Relaxed structures: R-3c RhF3(01-12) on I4122 CdAs2(100)

3 cells of RhF3(01-12) on 2 of CdAs2(100), with [2-1-10] along [001]; the film is strained by +0.4% and −2.8% in the plane and +0.5% along its normal. The learned potential PET-MAD placed the film on the substrate, for up to three pairs of terminations. DFT then relaxed up to 6 Å on each side of the interface, with the rest of the substrate held and the rest of the film rigid, and the same atoms of each slab alone.

The interface (48 As, 24 Cd, 126 F and 42 Rh atoms), relaxed in r2SCAN+rVV10:
240
Lattice="4.7008 0 0 0 15.9936 0 0 0 64" pbc="T T F"
Cd 0.081 0.507 7.717
Cd 0.081 8.504 7.717
As 1.991 2.208 7.806
As 1.991 10.205 7.806
As 0.592 3.607 9.244
As 0.592 11.603 9.244
As 2.851 0.548 9.417
As 2.851 8.545 9.417
As 4.163 2.097 10.813
As 4.163 10.094 10.813
Cd 2.3 4.062 11.232
Cd 2.3 12.059 11.232
Cd 1.089 0.09 11.495
Cd 1.089 8.087 11.495
As 4.107 5.995 11.856
As 4.107 13.991 11.856
As 0.588 4.482 13.354
As 2.938 7.513 13.354
As 0.588 12.479 13.354
As 2.938 15.51 13.354
As 1.763 5.998 14.869
As 1.763 13.994 14.869
Cd 0 0 15.353
Cd 3.526 3.998 15.353
Cd 0 7.997 15.353
Cd 3.526 11.995 15.353
As 1.763 1.999 15.837
As 1.763 9.996 15.837
As 2.938 0.484 17.353
As 0.588 3.515 17.353
As 2.938 8.481 17.353
As 0.588 11.511 17.353
As 4.113 1.999 18.868
As 4.113 9.996 18.868
Cd 1.175 0 19.352
Cd 2.35 3.998 19.352
Cd 1.175 7.997 19.352
Cd 2.35 11.995 19.352
As 4.113 5.998 19.836
As 4.113 13.994 19.836
As 0.588 4.482 21.351
As 2.938 7.513 21.351
As 0.588 12.479 21.351
As 2.938 15.51 21.351
As 1.763 5.998 22.866
As 1.763 13.994 22.866
Cd 0 0 23.35
Cd 3.526 3.998 23.35
Cd 0 7.997 23.35
Cd 3.526 11.995 23.35
As 1.763 1.999 23.834
As 1.763 9.996 23.834
As 2.938 0.484 25.349
As 0.588 3.515 25.349
As 2.938 8.481 25.349
As 0.588 11.511 25.349
As 4.095 2.018 26.814
As 4.157 9.948 26.89
Cd 1.177 0.102 27.29
Cd 2.405 12.045 27.293
Cd 2.265 3.917 27.424
Cd 1.244 7.876 27.643
As 4.196 14.086 27.72
As 4.04 5.83 27.924
As 2.981 15.691 29.155
As 0.472 4.226 29.385
As 0.764 12.803 29.367
As 2.972 7.197 29.626
Cd 3.939 1.953 30.162
Cd 3.498 11.275 30.238
As 1.564 14.77 30.834
As 1.711 5.569 31.022
F 1.388 1.602 31.142
F 2.576 9.448 31.142
F 1.708 11.832 31.502
F 3.751 0.561 32.249
F 4.475 3.256 32.247
F 0.056 8.512 32.268
F 4.555 13.692 32.434
F 3.757 6.006 32.476
F 3.958 11.123 32.492
Rh 2.925 14.79 32.902
Rh 0.637 1.571 33.004
Rh 2.899 4.305 32.969
Rh 0.768 6.778 32.969
Rh 3.151 9.42 33.05
Rh 0.8 12.096 33.213
F 2.208 2.549 33.574
F 2.371 7.722 33.626
F 1.403 15.854 33.604
F 1.368 5.133 33.838
F 1.588 10.383 33.791
F 2.321 13.139 33.787
F 4.568 1.668 34.826
F 3.829 4.258 34.84
F 4.626 7.118 34.846
F 3.838 15.048 34.829
F 3.911 9.629 34.865
F 4.551 12.331 34.906
F 2.311 0.957 35.984
F 1.455 3.618 36.007
F 2.328 6.293 36.011
F 1.469 8.95 36.013
F 2.312 11.618 36.024
F 1.447 14.292 36.017
Rh 0.71 1.905 36.628
Rh 3.064 4.568 36.63
Rh 0.714 7.244 36.636
Rh 3.066 9.899 36.643
Rh 3.068 15.241 36.623
Rh 0.709 12.577 36.659
F 4.664 0.199 37.265
F 3.817 2.865 37.273
F 4.664 5.53 37.265
F 3.817 8.196 37.273
F 4.664 10.861 37.265
F 3.817 13.527 37.273
F 1.537 2.126 38.423
F 2.24 4.799 38.422
F 1.537 7.457 38.423
F 2.24 10.13 38.422
F 1.537 12.788 38.423
F 2.24 15.461 38.422
F 3.815 1.397 39.575
F 4.659 4.061 39.571
F 3.815 6.728 39.575
F 4.659 9.392 39.571
F 3.815 12.059 39.575
F 4.659 14.723 39.571
Rh 0.713 2.357 40.212
Rh 3.064 5.023 40.212
Rh 0.713 7.688 40.212
Rh 3.064 10.354 40.212
Rh 0.713 13.02 40.212
Rh 3.064 15.685 40.212
F 2.313 3.316 40.844
F 2.313 8.647 40.844
F 2.313 13.979 40.844
F 1.466 0.651 40.852
F 1.466 5.983 40.852
F 1.466 11.314 40.852
F 4.591 2.585 42.001
F 3.888 5.244 42.002
F 4.591 7.917 42.001
F 3.888 10.575 42.002
F 4.591 13.248 42.001
F 3.888 15.906 42.002
F 2.309 1.847 43.15
F 2.309 7.179 43.15
F 2.309 12.51 43.15
F 1.465 4.514 43.154
F 1.465 9.845 43.154
F 1.465 15.177 43.154
Rh 3.064 0.144 43.791
Rh 0.714 2.809 43.791
Rh 3.064 5.475 43.791
Rh 0.714 8.14 43.791
Rh 3.064 10.806 43.791
Rh 0.714 13.472 43.791
F 4.664 1.103 44.423
F 3.817 3.769 44.431
F 4.664 6.434 44.423
F 3.817 9.1 44.431
F 4.664 11.765 44.423
F 3.817 14.432 44.431
F 2.24 0.372 45.58
F 1.537 3.03 45.581
F 2.24 5.703 45.58
F 1.537 8.361 45.581
F 2.24 11.034 45.58
F 1.537 13.692 45.581
F 3.815 2.301 46.733
F 4.659 4.965 46.729
F 3.815 7.632 46.733
F 4.659 10.296 46.729
F 3.815 12.963 46.733
F 4.659 15.627 46.729
Rh 3.064 0.596 47.37
Rh 0.713 3.261 47.37
Rh 3.064 5.927 47.37
Rh 0.713 8.592 47.37
Rh 3.064 11.258 47.37
Rh 0.713 13.924 47.37
F 1.466 1.556 48.01
F 2.313 4.22 48.002
F 1.466 6.887 48.01
F 2.313 9.552 48.002
F 1.466 12.218 48.01
F 2.313 14.883 48.002
F 3.888 0.816 49.16
F 4.591 3.49 49.159
F 3.888 6.148 49.16
F 4.591 8.821 49.159
F 3.888 11.479 49.16
F 4.591 14.152 49.159
F 1.465 0.087 50.312
F 2.309 2.752 50.308
F 1.465 5.418 50.312
F 2.309 8.083 50.308
F 1.465 10.749 50.312
F 2.309 13.414 50.308
Rh 0.717 3.712 50.947
Rh 0.717 9.043 50.947
Rh 0.717 14.374 50.947
Rh 3.068 1.046 50.952
Rh 3.068 6.377 50.952
Rh 3.068 11.708 50.952
F 4.67 2.003 51.579
F 3.819 4.667 51.583
F 4.67 7.334 51.579
F 3.819 9.998 51.583
F 4.67 12.665 51.579
F 3.819 15.33 51.583
F 2.226 1.267 52.736
F 1.511 3.939 52.729
F 2.226 6.598 52.736
F 1.511 9.27 52.729
F 2.226 11.929 52.736
F 1.511 14.602 52.729
F 4.598 0.541 53.91
F 3.75 3.204 53.907
F 4.598 5.872 53.91
F 3.75 8.535 53.907
F 4.598 11.203 53.91
F 3.75 13.866 53.907
Rh 2.979 1.489 54.541
Rh 0.637 4.164 54.546
Rh 2.979 6.82 54.541
Rh 0.637 9.495 54.546
Rh 2.979 12.151 54.541
Rh 0.637 14.826 54.546
F 1.399 2.466 55.232
F 2.203 5.14 55.208
F 1.399 7.797 55.232
F 2.203 10.471 55.208
F 1.399 13.128 55.232
F 2.203 15.802 55.208
F 4.578 4.42 56.242
F 4.578 9.751 56.242
F 4.578 15.082 56.242

The strained slab of R-3c RhF3(01-12) alone (126 F and 42 Rh atoms), relaxed in r2SCAN+rVV10:
168
Lattice="4.7008 0 0 0 15.9936 0 0 0 38.4" pbc="T T F"
F 1.586 1.201 6.768
F 1.586 6.532 6.768
F 1.586 11.864 6.768
F 3.935 0.472 7.803
F 0.03 3.153 7.791
F 3.935 5.803 7.803
F 0.03 8.485 7.791
F 3.935 11.134 7.803
F 0.03 13.816 7.791
Rh 0.803 1.457 8.459
Rh 3.16 4.131 8.481
Rh 0.803 6.788 8.459
Rh 3.16 9.463 8.481
Rh 0.803 12.119 8.459
Rh 3.16 14.794 8.481
F 2.387 2.426 9.114
F 1.545 5.08 9.101
F 2.387 7.757 9.114
F 1.545 10.411 9.101
F 2.387 13.088 9.114
F 1.545 15.742 9.101
F 4.618 1.683 10.276
F 3.923 4.341 10.26
F 4.617 7.014 10.276
F 3.923 9.672 10.26
F 4.617 12.345 10.276
F 3.923 15.003 10.26
F 2.329 0.95 11.421
F 1.469 3.619 11.424
F 2.329 6.281 11.421
F 1.469 8.95 11.424
F 2.329 11.612 11.421
F 1.469 14.281 11.424
Rh 3.073 4.568 12.046
Rh 3.073 9.899 12.046
Rh 3.073 15.23 12.046
Rh 0.724 1.903 12.05
Rh 0.724 7.234 12.05
Rh 0.724 12.565 12.05
F 4.678 0.193 12.679
F 3.831 2.86 12.688
F 4.678 5.524 12.679
F 3.831 8.191 12.688
F 4.678 10.856 12.679
F 3.831 13.522 12.688
F 1.552 2.12 13.838
F 2.255 4.794 13.836
F 1.552 7.452 13.838
F 2.255 10.125 13.836
F 1.552 12.783 13.838
F 2.255 15.456 13.836
F 3.83 1.391 14.989
F 4.674 4.056 14.985
F 3.83 6.722 14.989
F 4.674 9.387 14.985
F 3.83 12.054 14.989
F 4.674 14.718 14.985
Rh 0.728 2.352 15.626
Rh 3.079 5.018 15.626
Rh 0.728 7.683 15.626
Rh 3.079 10.349 15.626
Rh 0.728 13.014 15.626
Rh 3.079 15.68 15.626
F 1.481 0.646 16.266
F 2.328 3.311 16.258
F 1.481 5.977 16.266
F 2.328 8.642 16.258
F 1.481 11.309 16.266
F 2.328 13.973 16.258
F 4.605 2.58 17.415
F 3.902 5.238 17.416
F 4.605 7.911 17.415
F 3.902 10.569 17.416
F 4.605 13.242 17.415
F 3.902 15.901 17.416
F 2.323 1.842 18.564
F 1.479 4.509 18.568
F 2.323 7.173 18.564
F 1.479 9.84 18.568
F 2.323 12.505 18.564
F 1.479 15.171 18.568
Rh 3.078 0.138 19.205
Rh 0.729 2.804 19.205
Rh 3.078 5.47 19.205
Rh 0.729 8.135 19.205
Rh 3.078 10.801 19.205
Rh 0.729 13.466 19.205
F 4.678 1.097 19.837
F 3.831 3.764 19.845
F 4.678 6.428 19.837
F 3.831 9.095 19.845
F 4.678 11.76 19.837
F 3.831 14.426 19.845
F 2.255 0.367 20.994
F 1.552 3.025 20.995
F 2.255 5.698 20.994
F 1.552 8.356 20.995
F 2.255 11.029 20.994
F 1.552 13.687 20.995
F 3.83 2.295 22.147
F 4.674 4.96 22.143
F 3.83 7.627 22.147
F 4.674 10.291 22.143
F 3.83 12.958 22.147
F 4.674 15.622 22.143
Rh 3.079 0.59 22.784
Rh 0.728 3.256 22.784
Rh 3.079 5.922 22.784
Rh 0.728 8.587 22.784
Rh 3.079 11.253 22.784
Rh 0.728 13.918 22.784
F 1.481 1.55 23.424
F 2.328 4.215 23.416
F 1.481 6.881 23.424
F 2.328 9.546 23.416
F 1.481 12.213 23.424
F 2.328 14.877 23.416
F 3.902 0.811 24.574
F 4.605 3.484 24.573
F 3.902 6.142 24.574
F 4.605 8.815 24.573
F 3.902 11.473 24.574
F 4.605 14.147 24.573
F 1.479 0.082 25.726
F 2.323 2.746 25.722
F 1.479 5.413 25.726
F 2.323 8.078 25.722
F 1.479 10.744 25.726
F 2.323 13.409 25.722
Rh 3.082 1.04 26.366
Rh 0.731 3.707 26.361
Rh 3.082 6.372 26.366
Rh 0.731 9.038 26.361
Rh 3.082 11.703 26.366
Rh 0.731 14.369 26.361
F 4.685 1.998 26.994
F 3.834 4.662 26.997
F 4.685 7.329 26.994
F 3.834 9.993 26.997
F 4.685 12.66 26.994
F 3.834 15.324 26.997
F 1.526 3.934 28.143
F 1.526 9.265 28.143
F 1.526 14.596 28.143
F 2.24 1.262 28.15
F 2.24 6.593 28.15
F 2.24 11.924 28.15
F 4.612 0.536 29.324
F 3.765 3.199 29.321
F 4.612 5.867 29.324
F 3.765 8.53 29.321
F 4.612 11.198 29.324
F 3.765 13.861 29.321
Rh 2.994 1.483 29.955
Rh 0.651 4.158 29.96
Rh 2.994 6.814 29.955
Rh 0.651 9.49 29.96
Rh 2.994 12.146 29.955
Rh 0.651 14.821 29.96
F 1.413 2.461 30.646
F 2.217 5.135 30.622
F 1.413 7.792 30.646
F 2.217 10.466 30.622
F 1.413 13.123 30.646
F 2.217 15.797 30.622
F 4.593 4.414 31.656
F 4.593 9.746 31.656
F 4.593 15.077 31.656
